Relaxed structures: Fm-3m Cu(100) on Fd-3m LaPt2(100)

5 cells of Cu(100) on 1 of LaPt2(100), with [031] along [011]; the film is strained by −2.3% and −2.3% in the plane and +2.8% along its normal. The learned potential PET-MAD placed the film on the substrate, for up to three pairs of terminations. DFT then relaxed up to 6 Å on each side of the interface, with the rest of the substrate held and the rest of the film rigid, and the same atoms of each slab alone.

The interface (Cu35La6Pt12), relaxed in r2SCAN+rVV10:
53
Lattice="5.516 0 0 0 5.516 0 0 0 38.4" pbc="T T F"
La 5.508 0.01 7.514
Pt 1.435 2.755 8.463
Pt 4.078 2.763 8.46
La 2.753 0.004 9.411
Pt 5.51 1.363 10.33
Pt 0 4.152 10.333
La 2.759 2.763 11.349
Pt 1.385 0.001 12.306
Pt 4.141 0 12.314
La 0.001 2.756 13.312
Pt 2.792 1.377 14.236
Pt 2.726 4.142 14.24
La 0.003 5.513 15.266
Pt 1.373 2.67 16.133
Pt 4.146 2.842 16.134
La 2.76 5.513 17.422
Pt 5.363 1.371 18.044
Pt 0.161 4.135 18.048
Cu 1.137 0.491 20.032
Cu 3.334 1.677 20.007
Cu 2.184 3.814 20.004
Cu 4.378 5.001 20.035
Cu 0 2.748 20.153
Cu 2.758 5.503 21.847
Cu 4.964 1.09 21.891
Cu 1.67 2.173 21.856
Cu 3.847 3.317 21.857
Cu 0.554 4.4 21.892
Cu 1.107 0.533 23.698
Cu 3.307 1.646 23.697
Cu 0.001 2.744 23.697
Cu 2.211 3.843 23.697
Cu 4.41 4.956 23.698
Cu 4.965 1.089 25.531
Cu 1.656 2.193 25.531
Cu 3.862 3.296 25.531
Cu 0.553 4.399 25.531
Cu 2.759 5.502 25.531
Cu 1.104 0.539 27.339
Cu 3.311 1.642 27.339
Cu 0.001 2.745 27.339
Cu 2.208 3.849 27.339
Cu 4.414 4.952 27.339
Cu 4.964 1.089 29.162
Cu 1.654 2.192 29.162
Cu 3.861 3.295 29.162
Cu 0.551 4.399 29.162
Cu 2.758 5.502 29.162
Cu 1.102 0.537 30.935
Cu 3.308 1.641 30.935
Cu 5.515 2.744 30.935
Cu 2.205 3.847 30.935
Cu 4.412 4.95 30.935

The strained slab of Fm-3m Cu(100) alone (Cu35), relaxed in r2SCAN+rVV10:
35
Lattice="5.516 0 0 0 5.516 0 0 0 24" pbc="T T F"
Cu 1.109 0.53 6.55
Cu 3.316 1.634 6.55
Cu 2.212 3.84 6.55
Cu 4.418 4.944 6.55
Cu 0.005 2.737 6.55
Cu 4.971 1.082 8.337
Cu 1.661 2.185 8.336
Cu 3.867 3.289 8.337
Cu 0.558 4.392 8.336
Cu 2.764 5.495 8.336
Cu 1.109 0.53 10.17
Cu 3.316 1.634 10.17
Cu 0.006 2.737 10.17
Cu 2.213 3.84 10.17
Cu 4.419 4.943 10.17
Cu 4.971 1.082 12.002
Cu 1.662 2.185 12.002
Cu 3.868 3.288 12.002
Cu 0.558 4.392 12.002
Cu 2.765 5.495 12.002
Cu 1.11 0.531 13.809
Cu 3.317 1.635 13.809
Cu 0.007 2.738 13.809
Cu 2.213 3.841 13.809
Cu 4.42 4.944 13.809
Cu 4.97 1.081 15.632
Cu 1.66 2.185 15.632
Cu 3.866 3.288 15.632
Cu 0.557 4.391 15.632
Cu 2.763 5.494 15.632
Cu 1.108 0.53 17.405
Cu 3.314 1.633 17.405
Cu 0.004 2.736 17.405
Cu 2.211 3.84 17.405
Cu 4.417 4.943 17.405

The interface (Cu35La6Pt12), relaxed in r2SCAN+rVV10:
53
Lattice="5.516 0 0 0 5.516 0 0 0 38.4" pbc="T T F"
Pt 1.718 2.746 7.388
La 2.91 0.008 7.697
Pt 5.426 1.399 8.905
Pt 5.442 4.11 8.914
La 2.848 2.764 9.876
Pt 1.368 0.004 10.8
Pt 4.111 5.514 10.828
La 0.047 2.755 11.793
Pt 2.758 1.379 12.777
Pt 2.758 4.137 12.777
La 0.016 5.513 13.769
Pt 1.338 2.754 14.667
Pt 4.09 2.755 14.72
La 2.848 0.007 15.698
Pt 5.507 1.368 16.595
Pt 5.498 4.159 16.574
La 2.851 2.775 17.779
Pt 1.49 5.496 18.319
Cu 5.29 0.488 20.139
Cu 0.898 3.753 20.165
Cu 3.154 4.852 20.161
Cu 2.039 1.538 20.282
Cu 4.264 2.664 20.316
Cu 3.687 0.987 22.038
Cu 0.386 2.1 22.037
Cu 2.571 3.224 22.025
Cu 4.792 4.338 22.017
Cu 1.463 5.4 22.035
Cu 5.338 0.454 23.867
Cu 2.033 1.551 23.855
Cu 4.234 2.664 23.851
Cu 0.92 3.755 23.86
Cu 3.127 4.863 23.857
Cu 3.682 1.002 25.692
Cu 0.372 2.106 25.692
Cu 2.579 3.209 25.692
Cu 4.785 4.312 25.692
Cu 1.475 5.415 25.692
Cu 5.337 0.452 27.5
Cu 2.027 1.555 27.5
Cu 4.234 2.658 27.5
Cu 0.924 3.761 27.5
Cu 3.13 4.865 27.5
Cu 3.68 1.002 29.323
Cu 0.371 2.105 29.323
Cu 2.577 3.208 29.323
Cu 4.784 4.311 29.323
Cu 1.474 5.415 29.323
Cu 5.334 0.451 31.096
Cu 2.025 1.554 31.096
Cu 4.231 2.657 31.096
Cu 0.922 3.76 31.096
Cu 3.128 4.863 31.096

The interface (Cu35La6Pt12), relaxed in r2SCAN+rVV10:
53
Lattice="5.516 0 0 0 5.516 0 0 0 36" pbc="T T F"
Pt 1.449 2.758 6.532
Pt 4.07 2.756 6.53
La 2.767 0.006 6.822
Pt 0.001 1.368 8.351
Pt 0.003 4.144 8.357
La 2.758 2.76 9.181
Pt 1.393 0.001 10.237
Pt 4.134 5.514 10.243
La 0 2.758 11.198
Pt 2.769 1.369 12.17
Pt 2.769 4.144 12.189
La 0.021 0.011 13.189
Pt 1.357 2.737 14.078
Pt 4.173 2.725 14.089
La 2.789 0.058 15.077
Pt 0.002 4.22 16.017
Pt 5.512 1.436 16.308
La 2.719 2.845 16.65
Cu 4.76 5.222 18.254
Cu 1.436 0.782 18.48
Cu 0.347 3.058 18.538
Cu 3.792 1.786 18.81
Cu 2.614 4.26 18.86
Cu 2.035 2.462 20.417
Cu 5.419 1.344 20.488
Cu 4.296 3.58 20.46
Cu 0.903 4.686 20.464
Cu 3.171 0.285 20.552
Cu 1.518 0.816 22.316
Cu 3.726 1.938 22.304
Cu 0.415 3.017 22.306
Cu 2.604 4.116 22.297
Cu 4.819 5.224 22.318
Cu 3.168 0.264 24.14
Cu 5.375 1.367 24.14
Cu 2.065 2.47 24.14
Cu 4.272 3.573 24.14
Cu 0.962 4.676 24.14
Cu 1.514 0.817 25.948
Cu 3.72 1.92 25.948
Cu 0.411 3.023 25.948
Cu 2.617 4.126 25.948
Cu 4.824 5.229 25.948
Cu 3.167 0.263 27.771
Cu 5.373 1.367 27.771
Cu 2.064 2.47 27.771
Cu 4.27 3.573 27.771
Cu 0.961 4.676 27.771
Cu 1.512 0.815 29.543
Cu 3.718 1.918 29.543
Cu 0.408 3.021 29.543
Cu 2.615 4.125 29.543
Cu 4.821 5.228 29.543
